Relaxed point defects in MgCdZn2S4 (I-42m)

Each is one defect in a periodic cell, named by the atoms that it adds and removes. Nearby atoms may have rearranged, and its site needn't be the most stable one. Unless it was free, the lattice is the bulk crystal's, which may come from another functional.

One Zn vacancy (Cd16Mg16S64Zn31, charge -2), relaxed in r2SCAN:
127
Lattice="11.0999 11.0999 0 -11.0999 11.0999 0 0 11.0999 11.259" pbc="T T T"
Cd -8.324 8.342 0.001
Cd -2.771 8.312 0.002
Cd 2.77 8.321 0.007
Mg -5.556 11.109 -0.001
Cd -2.762 19.433 0.006
Cd -2.706 2.839 0.093
Mg -0.033 5.533 0.057
Mg -11.06 11.131 0.059
Cd -8.392 13.814 0.096
S -1.322 4.239 1.549
S -4.222 6.91 1.522
S 1.366 6.902 1.524
S -6.874 9.751 1.519
S -1.334 9.764 1.515
S 4.211 9.767 1.507
S -4.202 12.45 1.521
S 6.89 12.444 1.51
S 1.348 12.45 1.517
S -6.885 15.319 1.505
S -1.343 15.311 1.513
S 4.208 15.311 1.52
S -4.205 17.996 1.508
S 1.339 17.997 1.518
S -1.361 20.859 1.521
S -9.778 12.424 1.56
Zn -2.722 5.534 2.752
Zn -5.549 8.328 2.812
Zn 0.003 8.302 2.815
Zn 5.555 8.332 2.817
Zn -8.372 11.123 2.752
Zn -2.775 11.096 2.813
Zn 2.789 11.104 2.82
Zn -5.58 13.881 2.811
Zn 0.002 13.879 2.815
Zn 5.584 13.881 2.817
Zn -2.78 16.656 2.817
Zn 2.781 16.662 2.814
Zn 0.001 19.459 2.815
Zn -8.334 16.613 2.882
Zn -2.75 22.254 2.883
S -1.432 6.994 4.123
S -4.113 9.672 4.121
S 1.436 9.678 4.11
S -6.974 12.517 4.109
S -1.428 12.535 4.116
S 4.123 12.543 4.117
S -9.632 15.207 4.077
S -4.115 15.218 4.112
S 1.434 15.225 4.115
S 6.985 15.243 4.109
S -6.962 18.109 4.115
S -1.427 18.083 4.112
S 4.12 18.085 4.125
S -4.124 20.757 4.111
S 1.441 20.763 4.122
S -1.447 23.656 4.077
Cd -11.033 16.585 5.536
Cd -0.057 22.266 5.537
Mg -2.763 8.325 5.632
Cd -5.553 11.112 5.623
Cd 0.007 11.099 5.641
Mg -8.342 13.918 5.573
Mg -2.773 13.882 5.636
Mg 2.779 13.88 5.636
Cd 5.562 16.641 5.624
Cd -5.561 16.651 5.631
Cd -0.002 16.656 5.64
Mg -8.325 19.424 5.634
Mg -2.767 19.438 5.632
Mg 2.771 19.434 5.633
Cd -5.53 22.203 5.632
Mg -2.743 24.943 5.574
S -4.111 12.532 7.149
S -9.681 18.081 7.136
S -4.11 18.084 7.149
S 6.982 18.086 7.144
S -1.414 20.78 7.137
S 4.124 20.774 7.147
S 1.435 23.634 7.109
S -4.115 23.652 7.149
S -1.425 26.327 7.113
S -1.434 9.678 7.158
S 1.43 12.545 7.156
S -6.978 15.211 7.155
S -1.425 15.216 7.158
S 4.117 15.229 7.15
S 1.44 18.081 7.154
S -6.983 20.778 7.152
Zn -8.331 16.656 8.426
Zn -11.088 19.422 8.442
Zn -5.547 19.429 8.446
Zn -0.004 19.437 8.439
Zn 5.554 19.429 8.445
Zn -2.769 22.201 8.425
Zn 2.759 22.219 8.418
Zn -5.554 24.971 8.449
Zn 0.006 24.978 8.395
Zn -2.755 27.737 8.418
Zn -2.758 11.122 8.471
Zn -5.537 13.888 8.452
Zn 0.004 13.88 8.494
Zn 2.762 16.635 8.469
Zn -2.772 16.65 8.464
Zn -8.319 22.212 8.466
S -6.894 17.994 9.739
S -1.325 18.001 9.738
S 4.209 18.002 9.741
S -9.767 20.863 9.741
S -4.2 20.866 9.742
S 1.352 20.866 9.74
S 6.898 20.858 9.745
S 4.206 23.543 9.732
S -1.331 23.552 9.731
S -4.198 26.416 9.734
S 1.34 26.406 9.735
S -1.346 29.093 9.738
S -1.343 12.45 9.776
S -4.196 15.299 9.754
S 1.35 15.311 9.779
S -6.897 23.565 9.754
Cd -2.775 24.971 11.248
Mg 5.548 16.648 11.255
Mg -5.538 16.653 11.258
Mg 0.003 22.206 11.253
Mg 5.56 22.215 11.257
Cd 2.784 24.981 11.25
Mg 0.004 27.756 11.253

One Cd vacancy (Cd15Mg16S64Zn32, charge -2), relaxed in r2SCAN:
127
Lattice="11.0999 11.0999 0 -11.0999 11.0999 0 0 11.0999 11.259" pbc="T T T"
Mg -5.549 5.553 0
Mg 5.551 5.552 0
Mg -5.549 11.095 0
Mg 5.552 11.108 0
Cd -8.332 13.864 0.009
Cd 8.319 13.88 0.012
Mg 0.007 16.655 0.001
Cd -2.766 19.432 0.01
Cd 2.781 19.419 0.014
Mg 0 22.203 0.011
S -1.337 4.21 1.518
S -4.21 6.894 1.531
S 1.349 6.891 1.52
S -6.899 9.771 1.522
S -1.344 9.757 1.519
S 4.211 9.754 1.517
S -9.757 12.45 1.507
S 1.347 12.448 1.522
S 6.894 12.439 1.522
S -4.21 12.451 1.52
S -6.894 15.308 1.513
S -1.348 15.313 1.517
S 4.21 15.313 1.528
S -4.206 17.996 1.516
S 1.334 18 1.525
S -1.347 20.858 1.504
Zn -0.004 8.316 2.813
Zn -2.783 11.097 2.813
Zn 2.787 11.106 2.814
Zn -5.574 13.861 2.832
Zn 0.004 13.887 2.813
Zn 5.571 13.878 2.82
Zn -8.338 16.628 2.833
Zn 8.323 16.63 2.82
Zn -2.758 16.674 2.833
Zn 2.777 16.675 2.819
Zn -5.527 19.441 2.832
Zn 5.525 19.428 2.818
Zn 0.07 19.524 2.875
Zn 2.677 22.132 2.875
Zn -2.681 22.274 2.872
Zn -0.072 24.889 2.869
S -1.43 6.977 4.121
S -4.124 9.672 4.119
S 1.435 9.668 4.11
S -7.01 12.526 4.104
S -1.432 12.536 4.111
S 4.127 12.533 4.122
S -9.675 15.193 4.101
S -4.118 15.222 4.105
S 1.432 15.228 4.119
S 7.002 15.202 4.138
S -6.978 18.082 4.108
S -1.422 18.112 4.102
S 4.099 18.105 4.14
S -4.089 20.779 4.1
S 1.329 20.873 4.198
S -1.333 23.537 4.19
Cd 0.001 11.099 5.63
Mg -2.779 13.883 5.629
Mg 2.781 13.883 5.63
Cd -5.547 16.65 5.639
Cd 5.549 16.649 5.621
Cd 0.001 16.693 5.63
Mg -8.318 19.422 5.629
Mg 8.32 19.422 5.63
Mg 2.687 19.517 5.598
Cd -5.505 22.199 5.63
Cd 5.506 22.198 5.629
Mg -2.686 24.891 5.596
Cd 0.001 27.706 5.63
Mg -2.684 19.517 5.661
Mg 2.688 24.89 5.664
S -4.125 12.534 7.137
S 1.434 12.536 7.147
S -7 15.203 7.122
S -1.431 15.228 7.14
S -9.669 18.077 7.138
S -4.098 18.106 7.119
S -6.974 20.772 7.141
S -1.325 20.872 7.061
S 1.337 23.535 7.071
S -1.434 9.669 7.15
S 4.12 15.221 7.155
S 1.425 18.112 7.156
S 6.981 18.082 7.152
S 4.092 20.778 7.16
S -4.088 23.626 7.155
S -1.423 26.293 7.159
Zn -0.003 13.887 8.446
Zn -2.776 16.675 8.439
Zn 2.76 16.674 8.427
Zn -5.524 19.428 8.442
Zn 5.529 19.44 8.428
Zn -0.067 19.523 8.385
Zn -2.674 22.132 8.383
Zn -8.315 22.197 8.446
Zn 8.314 22.206 8.445
Zn 2.685 22.27 8.389
Zn 0.075 24.886 8.389
Zn -5.525 24.96 8.427
Zn 5.529 24.978 8.439
Zn -2.76 27.728 8.427
Zn 2.777 27.73 8.44
Zn 0.005 30.517 8.446
S -1.345 12.448 9.738
S -4.209 15.313 9.73
S 1.35 15.312 9.743
S -6.888 17.994 9.729
S -1.332 18 9.734
S 4.208 17.995 9.744
S -9.754 20.857 9.74
S -4.199 20.871 9.737
S 6.891 20.853 9.742
S 4.208 23.538 9.738
S -6.888 23.55 9.74
S -4.204 26.407 9.746
S 1.338 26.409 9.741
S -1.348 29.092 9.74
S 1.35 20.856 9.757
S -1.34 23.548 9.753
Cd -2.779 19.418 11.245
Mg 0.003 22.202 11.249
Cd 2.782 24.979 11.247
Mg -0.005 16.654 11.258
Cd 2.769 19.43 11.251
Cd -2.765 24.964 11.25
